Relaxed surfaces of AuMg3Al4H20P8O40 (P1)

Miller indices refer to the conventional cell with roughly a = 9.2 Å, b = 10.1 Å, c = 9.2 Å, alpha = 98.5°, beta = 65.4°, gamma = 81.5°. A slab's termination, or an adsorbate's site, needn't be the most stable one. Unless it was free, the lattice is the bulk crystal's, which may come from another functional.

A (1-11) slab (8 Al, 2 Au, 40 H, 6 Mg, 80 O and 16 P atoms, net moment 1.1 μB), relaxed in r2SCAN with the first 78 atoms held:
152
Lattice="10.1179 0 0 2.0972 12.4679 0 0 0 29.3836" pbc="T T F"
Al 4.103 1.193 11.683
Al 9.208 1.131 11.779
O 5.775 1.327 12.168
O 7.423 5.886 12.217
O 2.288 6.01 12.204
O 0.716 1.417 12.3
P 3.084 7.272 12.475
O 5.038 10.649 12.547
P 8.134 7.174 12.56
O 10.369 10.36 12.735
Mg 10.827 5.033 13.041
O 8.078 1.074 13.122
O 3.062 1.196 13.109
Mg 5.798 4.979 13.121
O 4.48 6.823 13.129
O 9.597 6.836 13.134
H 3.685 10.965 13.215
P 6.705 1.773 13.311
H 8.865 10.698 13.308
P 1.699 1.883 13.382
O 6.886 3.257 13.398
O 1.853 3.376 13.415
O 2.423 8.252 13.391
O 7.95 11.056 13.485
O 7.439 7.924 13.666
O 2.817 11.169 13.663
H 8.442 3.829 13.811
H 3.39 3.899 13.906
H 4.703 7.438 13.89
H 9.838 7.482 13.865
O 9.335 4.104 14.116
H 8.051 11.821 14.082
O 4.293 4.114 14.228
H 2.948 11.961 14.201
Mg 11.64 9.775 14.301
Au 6.495 9.752 14.356
O 6.134 1.134 14.61
O 1.216 1.281 14.734
H 10.606 12.236 14.702
H 5.454 12.356 14.669
H 9.229 4.44 15.019
O 6.413 5.643 15.038
O 1.316 5.666 15.03
H 4.206 4.423 15.14
H 6.948 6.45 15.095
O 4.974 8.487 15.062
O 10.24 8.573 15.085
H 1.633 6.546 15.27
O 10.879 11.546 15.327
O 5.85 11.765 15.333
H 6.808 4.972 15.614
H 1.697 5.036 15.656
O 2.94 9.522 16.105
H 10.268 11.605 16.075
H 5.226 11.692 16.07
O 8.335 9.754 16.185
Al 6.018 1.646 16.282
Al 0.961 1.749 16.409
O 7.106 3.028 16.409
P 4.26 8.677 16.406
P 9.509 8.727 16.412
O 4.389 2.061 16.707
O 9.44 2.205 16.707
O 2.097 3.055 16.716
O 3.771 7.278 16.842
O 8.851 7.367 16.765
O 8.932 4.631 16.885
H 2.66 10.013 16.94
H 7.968 10.145 17.035
O 4.064 4.48 17.105
P 8.403 3.207 17.239
O 6.578 0.311 17.258
O 1.374 0.387 17.415
P 3.481 3.074 17.413
O 5.079 9.397 17.428
O 10.36 9.253 17.525
Al 9.285 6.072 17.831
Al 4.272 6.01 17.928
H 3.201 2.411 6.555
O 3.197 2.359 7.517
H 2.212 8.267 7.993
Au 1.464 2.958 8.185
H 4.381 3.19 8.308
O 2.902 8.226 8.663
O 9.87 3.648 8.815
O 4.943 3.748 8.917
H 3.068 7.29 8.887
O 7.991 4.656 9.927
O 3.045 4.921 9.971
P 9.26 3.796 10.233
O 3.99 10.596 10.217
P 4.244 3.944 10.296
Al 2.923 9.246 10.26
O 11.392 9.64 10.512
O 6.307 9.85 10.518
O 9.163 10.698 10.564
O 8.782 2.389 10.673
O 3.659 2.581 10.723
H 7.637 5.092 10.738
O 5.804 12.252 10.736
H 2.637 5.283 10.813
Al 7.923 9.59 10.865
O 11.201 12.047 10.994
O 3.513 7.905 11.125
P 5.252 10.868 11.077
O 10.146 4.442 11.253
O 5.154 4.532 11.31
O 8.392 8.032 11.289
P 10.562 10.701 11.271
O 10.96 6.187 18.35
O 5.946 6.259 18.26
O 2.445 10.726 18.317
O 7.501 10.958 18.498
O 8.161 2.994 18.69
P 3.102 12.043 18.682
P 8.296 12.23 18.661
O 3.408 2.781 18.884
O 8.234 6.082 19.222
Mg 5.874 9.829 19.193
O 4.589 11.609 19.248
O 3.164 5.975 19.263
O 7.077 8.264 19.3
Mg 10.981 9.756 19.306
O 9.716 11.796 19.287
H 8.257 0.064 19.393
P 6.854 6.753 19.434
O 5.547 0.808 19.534
H 5.115 12.389 19.473
P 1.749 6.553 19.566
O 0.276 0.342 19.73
O 1.906 8.075 19.691
H 7.182 3.535 19.775
H 8.499 8.695 19.869
Mg 4.881 2.544 20.117
H 3.567 8.497 20.109
O 6.4 3.698 20.39
O 4.486 8.722 20.387
O 9.321 9.009 20.359
H 6.368 4.668 20.616
O 6.222 6.357 20.745
H 4.893 7.875 20.662
O 1.223 5.961 20.849
H 12.02 11.542 20.833
H 9.595 8.248 20.887
H 2.954 3.974 21.112
H 7.575 10.209 21.144
O 6.633 10.441 21.127
O 11.66 10.655 21.085
O 3.745 3.569 21.503
H 2.26 10.181 21.516
H 6.223 9.894 21.804
H 4.183 4.289 21.971

A (1-11) slab (8 Al, 2 Au, 40 H, 6 Mg, 80 O and 16 P atoms, net moment 2 μB), relaxed in r2SCAN with the first 62 atoms held:
152
Lattice="10.1179 0 0 2.0972 12.4679 0 0 0 27.6301" pbc="T T F"
H 3.685 10.965 11.461
P 6.705 1.773 11.558
P 1.699 1.883 11.628
O 6.886 3.257 11.645
O 2.423 8.252 11.637
H 8.865 10.698 11.555
O 1.853 3.376 11.662
O 7.95 11.056 11.731
O 7.439 7.924 11.913
O 2.817 11.169 11.91
H 8.442 3.829 12.057
H 4.703 7.438 12.137
H 9.838 7.482 12.111
H 3.39 3.899 12.153
H 8.051 11.821 12.328
O 9.335 4.104 12.362
H 2.948 11.961 12.448
O 4.293 4.114 12.474
Mg 11.64 9.775 12.547
Au 6.495 9.752 12.603
O 6.134 1.134 12.856
H 10.606 12.236 12.948
H 5.454 12.356 12.916
O 1.216 1.281 12.98
H 9.229 4.44 13.265
O 6.413 5.643 13.285
O 1.316 5.666 13.277
H 6.948 6.45 13.341
O 4.974 8.487 13.308
O 10.24 8.573 13.332
H 4.206 4.423 13.387
H 1.633 6.546 13.516
O 10.879 11.546 13.574
O 5.85 11.765 13.58
H 1.697 5.036 13.903
H 6.808 4.972 13.86
H 10.268 11.605 14.322
H 5.226 11.692 14.316
O 2.94 9.522 14.352
O 8.335 9.754 14.431
Al 6.018 1.646 14.528
Al 0.961 1.749 14.656
O 7.106 3.028 14.655
P 4.26 8.677 14.652
P 9.509 8.727 14.659
O 4.389 2.061 14.954
O 9.44 2.205 14.954
O 2.097 3.055 14.963
O 8.851 7.367 15.011
O 8.932 4.631 15.132
O 3.771 7.278 15.088
H 2.66 10.013 15.187
H 7.968 10.145 15.281
O 4.064 4.48 15.352
O 6.578 0.311 15.504
P 8.403 3.207 15.486
O 1.374 0.387 15.662
P 3.481 3.074 15.66
O 5.079 9.397 15.675
O 10.36 9.253 15.772
Al 9.285 6.072 16.078
Al 4.272 6.01 16.174
O 9.839 3.763 7.099
O 5.476 3.701 7.398
H 6.397 4.059 7.611
O 3.29 4.786 7.753
O 4.433 10.368 7.838
O 7.851 4.65 7.974
P 9.095 3.909 8.436
H 2.599 5.092 8.361
P 4.393 3.936 8.471
O 9.563 10.39 8.553
O 6.727 10.048 8.724
O 3.735 2.57 8.809
Al 8.251 9.399 8.9
P 5.428 10.841 8.912
O 8.668 2.496 8.973
Al 3.453 9.454 9.048
O 1.8 9.849 9.013
O 5.773 12.301 8.972
O 11.132 12.157 9.261
O 3.556 7.788 9.404
O 9.943 4.567 9.499
O 8.381 7.872 9.55
P 10.762 10.712 9.497
O 4.902 4.586 9.706
Al 4.091 1.285 9.881
Al 9.181 1.252 10.001
O 4.663 10.329 10.178
O 5.749 1.314 10.443
O 2.243 5.974 10.493
O 0.701 1.407 10.579
O 7.422 5.802 10.599
P 3.066 7.187 10.756
P 8.127 7.068 10.857
O 10.36 10.349 10.926
Mg 10.794 5.002 11.191
O 3.059 1.177 11.345
Mg 5.777 4.982 11.349
O 8.075 1.071 11.389
O 9.595 6.804 11.428
O 4.436 6.752 11.477
O 5.935 6.257 16.585
O 10.933 6.155 16.673
O 2.494 10.772 16.715
O 7.495 10.886 16.668
P 3.232 12.057 16.942
P 8.237 12.182 16.861
O 8.146 2.996 16.951
O 3.372 2.738 17.122
H 5.356 12.419 17.336
Mg 5.893 9.759 17.442
O 4.731 11.679 17.437
O 3.176 5.974 17.531
O 8.25 6.032 17.498
Mg 10.977 9.71 17.547
H 8.14 0.102 17.608
O 9.651 11.796 17.561
O 5.395 0.689 17.749
P 1.764 6.548 17.841
P 6.847 6.666 17.779
O 7.052 8.189 17.754
O 1.904 8.068 17.946
H 6.945 3.436 17.971
O 0.471 0.377 18.071
H 8.495 8.647 18.211
H 3.5 8.527 18.257
Mg 4.667 2.415 18.526
Au 10.308 2.324 18.575
O 6.208 3.592 18.623
H 9.058 4.469 18.629
O 4.38 8.844 18.589
O 9.322 9.023 18.651
H 6.218 4.577 18.867
O 6.28 6.148 19.07
H 4.765 8.089 19.059
O 9.783 4.158 19.199
H 10.542 4.954 19.162
O 1.301 5.933 19.151
H 9.625 8.324 19.244
H 1.956 11.42 19.237
O 6.688 10.516 19.342
H 6.84 11.469 19.348
H 7.572 10.12 19.407
O 11.702 10.534 19.393
H 2.359 3.203 19.489
H 3.18 4.474 19.474
O 3.247 3.536 19.722
H 2.336 9.987 19.654
O 4.829 1.478 20.411
H 5.739 1.326 20.688
H 4.446 2.089 21.051

A (100) slab (8 Al, 2 Au, 40 H, 6 Mg, 80 O and 16 P atoms, net moment 1.7 μB), relaxed in r2SCAN with the first 74 atoms held:
152
Lattice="9.4051 0 0 -1.7825 10.0868 0 0 0 30.6203" pbc="T T F"
O 3.865 5.42 11.419
H 0.349 5.559 11.462
O 2.58 7.554 11.465
H 4.811 5.554 11.731
O 2.946 2.684 11.822
O 0.032 0.879 11.856
H -1.158 8.994 12.236
H 2.112 2.789 12.332
O 6.396 5.789 12.254
P 2.859 6.294 12.318
O -0.956 8.045 12.281
H 3.652 2.544 12.471
O 1.575 5.525 12.521
H 5.58 8.747 12.635
O 1.93 9.866 12.965
P -0.239 1.662 13.169
O 7.675 2.045 13.205
H -0.773 7.853 13.211
O 0.688 2.834 13.275
O 5.376 9.152 13.524
O 8.41 5.132 13.648
P 6.941 5.415 13.627
O 3.589 6.526 13.616
O 4.807 1.844 13.807
H 6.219 9.482 13.889
P 4.009 0.578 14.244
O 6.103 4.23 14.176
Mg 0.8 4.652 14.229
O -0.036 0.6 14.288
Al 6.368 2.52 14.26
H 3.487 4.679 14.631
O 6.678 6.639 14.584
O 2.658 1.108 14.792
H 2.983 3.203 14.84
O 2.737 4.136 14.921
Au 4.467 7.925 15.023
O -0.269 8.592 15.336
O 2.947 9.879 15.284
Al 1.259 0.231 15.41
H 7.234 6.626 15.421
O 1.036 6.479 15.549
O 6.728 2.034 15.919
H 1.976 6.575 15.889
O 0.246 3.688 15.962
H 7.232 0.098 16.397
P 0.072 7.472 16.363
O 5.795 9.275 16.378
H -0.574 3.854 16.478
O 3.435 6.825 16.484
H 0.954 3.516 16.598
O 8.207 6.706 16.68
H 4.585 0.011 16.804
O 0.855 0.71 17.026
P 6.512 2.763 17.269
H 5.895 8.98 17.294
O 5.021 3.109 17.38
O 7.393 3.975 17.368
O 0.815 7.984 17.556
O 4.506 0.143 17.79
O 2.191 2.623 17.846
O 5.511 6.402 17.88
P 4.019 6.471 17.857
H 5.34 0.518 18.1
P 1.342 1.406 18.303
O 3.308 5.176 18.312
Mg 7.377 5.797 18.303
O 6.817 1.688 18.354
Al 3.637 3.465 18.358
O 3.533 7.608 18.867
O 0.113 2.022 19.019
H 0.228 4.302 19.004
O -0.065 5.222 19.038
H 0.723 5.781 19.039
Mg 1.703 9.008 19.012
O 6.98 4.851 7.358
O 4.896 6.308 7.403
O 5.709 1.897 7.616
H 1.714 6.652 7.667
O 1.118 9.949 7.741
H 1.374 9 7.786
H 8.178 4.906 7.864
O 2.196 7.453 7.902
H 4.972 1.423 8.037
H 6.506 1.607 8.079
H 5.233 3.23 8.101
Al 3.878 7.457 8.114
P 5.836 5.329 8.2
O -0.195 5.048 8.27
O 4.853 4.107 8.499
H -0.644 7.068 8.813
O 4.528 8.84 8.835
P 2.632 0.556 9.123
O 1.132 0.836 9.213
O 3.474 1.789 9.2
O -0.949 7.794 9.38
O 6.188 5.978 9.507
O 7.705 0.623 9.646
P 0.282 4.44 9.604
O 1.774 4.357 9.657
H -0.142 8.209 9.73
O -0.428 3.094 9.882
P 5.114 9.489 10.125
Al -0.197 1.386 10.171
Mg 3.569 3.596 10.153
O 1.182 9.581 10.205
O -0.289 5.448 10.698
Mg 7.272 6.926 10.871
O 5.923 8.509 10.928
O 3.907 10.035 10.916
H 5.829 2.141 10.986
O 5.494 3.047 11.013
H 6.248 3.645 11.095
Al 2.394 9.273 11.434
O 2.082 0.467 19.21
Al 8 1.415 19.646
H 4.234 7.718 19.601
O 7.644 7.652 19.808
O 3.9 3.024 20.041
O 6.715 4.875 20.004
O 6.395 9.802 19.967
H -0.795 7.804 20.072
H 6.966 3.993 20.339
H 5.843 5.062 20.425
O 0.819 7.884 20.432
O 2.909 10.067 20.486
H 4.543 0.928 20.617
O 5.266 7.688 20.627
P 6.573 8.45 20.685
O 2.026 4.467 20.827
O 7.485 2.42 20.943
H 2.192 1.216 20.969
P 3.48 3.968 21.216
O 4.374 5.187 21.181
H 2.992 9.66 21.361
O 1.84 1.602 21.793
Al 0.685 4.839 21.804
P 1.166 7.777 21.934
O 6.975 8.504 22.147
Mg 4.413 6.817 22.175
O 2.679 7.701 22.163
H 2.565 2.171 22.276
O -0.298 3.626 22.359
O 0.525 6.415 22.41
P 7.876 2.654 22.469
O 3.445 3.264 22.535
Au 0.64 0.072 22.573
O 0.579 8.924 22.743
O 8.371 1.313 23.019
O 6.763 3.32 23.18
H 6.029 5.018 23.334
O 5.775 5.974 23.419
H 6.569 6.441 23.698

A (101) slab (8 Al, 2 Au, 40 H, 6 Mg, 80 O and 16 P atoms, net moment 0.9 μB), relaxed in r2SCAN with the first 100 atoms held:
152
Lattice="10.1179 0 0 -3.0849 9.7675 0 0 0 32.7671" pbc="T T F"
O 4.153 2.066 11.514
O 9.229 2.004 11.608
O -1.689 6.909 11.568
O 3.225 6.869 11.738
Al -2.249 8.561 11.65
Al 2.812 8.561 11.814
P 2.952 5.431 12.238
P 8.02 5.561 12.234
O 6.24 8.615 12.242
O 1.173 8.727 12.333
H 4.047 1.759 12.428
H 9.141 1.669 12.511
O -0.702 4.801 12.459
O 4.415 4.807 12.471
O -1.162 9.555 12.619
O 3.948 9.382 12.875
H 1.626 1.798 13.225
O 1.231 2.682 13.2
O 6.252 2.705 13.208
H 6.633 1.821 13.298
H -0.479 4.799 13.438
H 4.656 4.849 13.446
P 5.332 8.958 13.428
P 0.136 9.171 13.377
O 2.256 5.318 13.57
O 7.359 5.746 13.562
H 1.765 3.274 13.752
H 6.569 3.237 13.948
O 3.749 0.732 13.998
O 9 0.477 14.074
O 5.187 7.797 14.38
O -0.144 8.139 14.415
O -0.208 4.876 15.008
H 3.683 7.699 15.038
O 5.058 4.929 15.081
H -1.497 7.965 15.133
Mg 6.458 6.357 15.228
Au 1.312 6.304 15.256
O 2.768 7.865 15.4
Al 4.103 1.257 15.64
O 8.707 2.817 15.63
O 3.668 2.934 15.627
O -2.365 7.841 15.61
Al 9.208 1.148 15.676
O 5.775 1.056 16.101
P -0.922 4.179 16.172
P 4.327 4.213 16.209
O 0.716 1.042 16.26
H 2.869 8.084 16.346
O 7.876 5.024 16.471
H -2.234 8.118 16.527
O 8.078 0.258 16.683
O 3.062 0.361 16.75
O 3.153 5.154 16.679
O 5.697 7.087 17.14
H 5.424 8.016 17.088
H 0.272 8.13 17.139
P 6.705 0.682 17.27
O 0.668 7.252 17.283
P 1.699 0.723 17.394
O 5.178 3.921 17.405
O -0.103 4.094 17.42
H 7.596 4.88 17.429
H 2.786 4.923 17.585
H 0.044 6.733 17.809
H 5.086 6.662 17.759
O 3.049 9.136 17.877
O -1.869 9.172 18.066
O 6.886 1.781 18.272
O 1.853 1.862 18.36
H 8.442 1.965 18.953
O 7.423 4.567 19.008
H 3.39 1.959 19.071
Mg 5.798 3.293 19.14
Mg 0.709 3.385 19.112
O 2.288 4.671 19.077
O 9.335 1.987 19.363
O 3.493 6.83 19.417
O 4.293 1.924 19.456
Al 2.933 8.481 19.498
O -1.711 6.789 19.586
Al -2.124 8.481 19.662
P 8.134 5.352 20.086
P 3.084 5.481 20.082
O 1.304 8.535 20.09
O 6.355 8.647 20.181
H 9.229 1.68 20.276
O -0.521 4.728 20.319
O 4.48 4.721 20.308
H 4.206 1.59 20.359
O 4.021 9.475 20.467
O -0.988 9.302 20.723
O 6.413 2.602 21.048
H 1.697 1.741 21.146
H 6.808 1.719 21.073
O 1.316 2.625 21.056
P 5.318 9.092 21.225
H 4.703 4.72 21.286
H -0.28 4.769 21.294
P 0.396 8.878 21.276
O 4.882 5.148 7.204
O 8.832 3.074 7.269
O 3.526 3.064 7.372
Au 6.408 6.436 7.442
O -1.971 7.533 7.6
H -1.264 6.804 7.677
O -0.434 5.486 7.819
P 4.024 4.329 8.124
O 0.753 1.087 8.287
P -1.134 4.266 8.266
O 5.793 1.105 8.418
Al 4.267 1.911 8.505
Al 9.35 1.872 8.457
H -1.975 8.008 8.451
O 2.907 5.238 8.694
O 7.527 4.562 8.783
O 3.132 0.658 8.92
O 8.178 0.657 8.971
O 4.699 3.555 9.343
O -0.45 3.429 9.444
H 5.56 8.549 9.376
P 1.703 0.803 9.47
P 6.752 0.816 9.585
H 2.572 4.986 9.601
O 5.832 7.655 9.642
H 7.457 4.725 9.783
O -1.859 9.22 10.047
H 5.051 7.289 10.076
O 3.252 9.255 10.241
O 1.703 1.931 10.477
O 6.795 1.961 10.571
H 3.229 2.127 11.168
O 2.235 4.64 11.157
H 8.308 2.087 11.264
Mg 0.577 3.393 11.307
Mg 5.647 3.437 11.314
O 7.197 4.737 11.252
O 7.507 5.265 21.444
O 2.438 5.554 21.435
H 1.911 3.21 21.539
H 7.011 3.229 21.487
O 4.077 0.334 21.947
O 8.883 0.577 21.905
O 5.041 7.864 22.12
O 0.208 7.666 22.167
Mg 1.602 6.578 22.829
H 4.184 7.762 22.774
H -0.917 5.661 22.923
O -0.061 5.234 23.133
H -0.268 4.415 23.595
O 3.093 7.465 23.587
H 2.996 8.221 24.168

A (001) slab (8 Al, 2 Au, 40 H, 6 Mg, 80 O and 16 P atoms, net moment 2 μB), relaxed in r2SCAN with the first 72 atoms held:
152
Lattice="9.2716 0 0 -1.5583 10.1239 0 0 0 30.569" pbc="T T F"
H 6.355 5.139 11.458
O 0.587 4.923 11.642
O 5.984 0.285 11.705
O -0.1 2.062 11.824
H 1.548 5.125 11.871
O 5.261 7.534 12.186
H 8.304 2.074 12.318
P -0.361 5.996 12.348
H 5.079 8.479 12.294
H 0.604 1.944 12.475
O 7.539 5.329 12.51
O 2.98 5.595 12.464
H 2.413 8.328 12.597
O -1.132 9.403 12.922
P 5.938 1.044 13.057
O 6.975 2.113 13.098
H 5.439 7.153 13.06
O 4.506 1.568 13.25
O 2.284 8.56 13.543
O 0.26 6.423 13.639
O 1.703 1.208 13.84
P 3.507 5.136 13.804
H 3.116 8.952 13.849
O 5.006 5.264 13.894
O 2.927 3.742 14.139
Au 6.927 4.321 14.248
P -0.693 10.077 14.228
O 4.613 10.083 14.152
Al 3.196 2.026 14.278
H 0.488 3.957 14.641
H -0.213 2.57 14.841
O 8.869 0.523 14.915
O -0.294 3.525 15.012
O 2.931 6.095 14.958
Mg 1.266 7.509 14.993
O 0.033 9.137 15.146
Al 5.81 9.869 15.423
O 6.016 8.15 15.494
H 3.627 6.235 15.669
O 6.261 3.155 15.914
O 3.482 1.624 15.965
O 7.161 6.027 16.189
H 8.126 6.287 16.297
O 2.595 8.632 16.296
H 5.469 3.473 16.431
H 2.476 9.582 16.426
H 7.005 3.09 16.541
O 0.385 6.614 16.596
P 6.147 7.136 16.662
H -0.184 9.478 16.793
O 4.797 6.461 16.862
O 6.87 0.372 16.975
H 3.048 8.284 17.075
P 3.217 2.414 17.272
O 1.732 2.793 17.313
O 4.11 3.627 17.345
O 8.197 2.313 17.749
O -0.339 9.764 17.721
O 6.708 7.764 17.899
H 2.034 0.061 18.029
P 0.804 6.139 17.974
P 7.368 1.092 18.241
O 2.279 5.986 18.167
Al 0.365 3.131 18.323
O 0.012 4.841 18.312
O 3.443 1.385 18.413
Mg 4.164 5.412 18.449
H 7.034 5.142 18.714
O 6.144 1.731 18.95
H 6.275 3.821 18.994
O 6.182 4.787 19.003
O 0.259 7.214 19.035
O 3.571 4.503 7.324
O 2.417 1.435 7.514
H 1.645 0.883 7.71
H 4.536 4.511 7.717
H 7.355 8.533 7.683
O 7.368 9.514 7.654
O 1.519 5.882 7.756
H 7.531 6.075 7.863
H 3.141 1.055 8.035
O 8.018 6.903 7.98
H 1.939 2.669 8.067
O 5.871 4.636 8.34
Al 0.392 7.007 8.329
P 2.474 4.816 8.351
O 1.538 3.557 8.477
H 5.471 6.396 8.836
O 1.096 8.48 8.798
P 8.574 0.086 9.023
O 7.064 0.319 9.054
O 0.112 1.336 9.095
O 5.134 7.188 9.304
O 4.265 0.119 9.476
P 6.28 3.955 9.635
H 5.92 7.66 9.616
O 2.982 5.209 9.695
O 5.54 2.594 9.821
O 7.767 3.833 9.815
P 1.876 9.064 10.024
Al 5.762 0.875 10.05
O 7.33 9.171 10.13
Mg 0.301 3.046 10.175
H 3.131 2.993 10.738
O 2.677 8.019 10.736
O 5.656 4.877 10.8
O 2.308 2.529 10.934
Mg 3.995 6.433 10.908
O 0.78 9.675 10.927
H 2.507 1.582 10.987
O -0.484 7.129 11.276
Al -0.738 8.867 11.358
O 8.143 0.199 19.154
Mg 7.898 8.693 19.187
O 3.273 9.318 19.361
Al 4.675 0.921 19.576
O 4.447 7.145 19.8
H 1.037 7.366 19.754
O 0.74 2.638 19.96
O 3.596 4.362 20.084
H 5.379 7.393 20.058
P 3.397 8.196 20.447
H 2.731 4.574 20.513
O -0.084 9.727 20.51
H 1.404 0.538 20.747
O 2.087 7.5 20.656
O 6.961 7.753 20.713
H 8.133 0.623 20.791
H 4.136 3.95 20.773
O 8.163 3.997 20.862
O 4.235 1.411 21.153
P 0.327 3.459 21.22
O 1.256 4.696 21.227
H 0.179 9.245 21.308
Al 6.74 4.473 21.636
O 7.92 0.821 21.723
O 4.021 8.737 21.692
O 5.528 3.351 21.894
H 8.581 1.477 22.088
P 7.191 7.442 22.194
O 6.668 5.969 22.421
P 4.665 2.123 22.481
O 0.303 2.646 22.46
O -0.54 7.448 22.487
Au 0.865 6.064 22.849
Mg 5.169 9.816 22.769
O 6.488 8.368 23.146
O 3.486 2.725 23.163
O 5.555 1.206 23.281
H 2.734 3.996 23.405
O 2.372 4.913 23.753
H 3.156 5.446 23.927
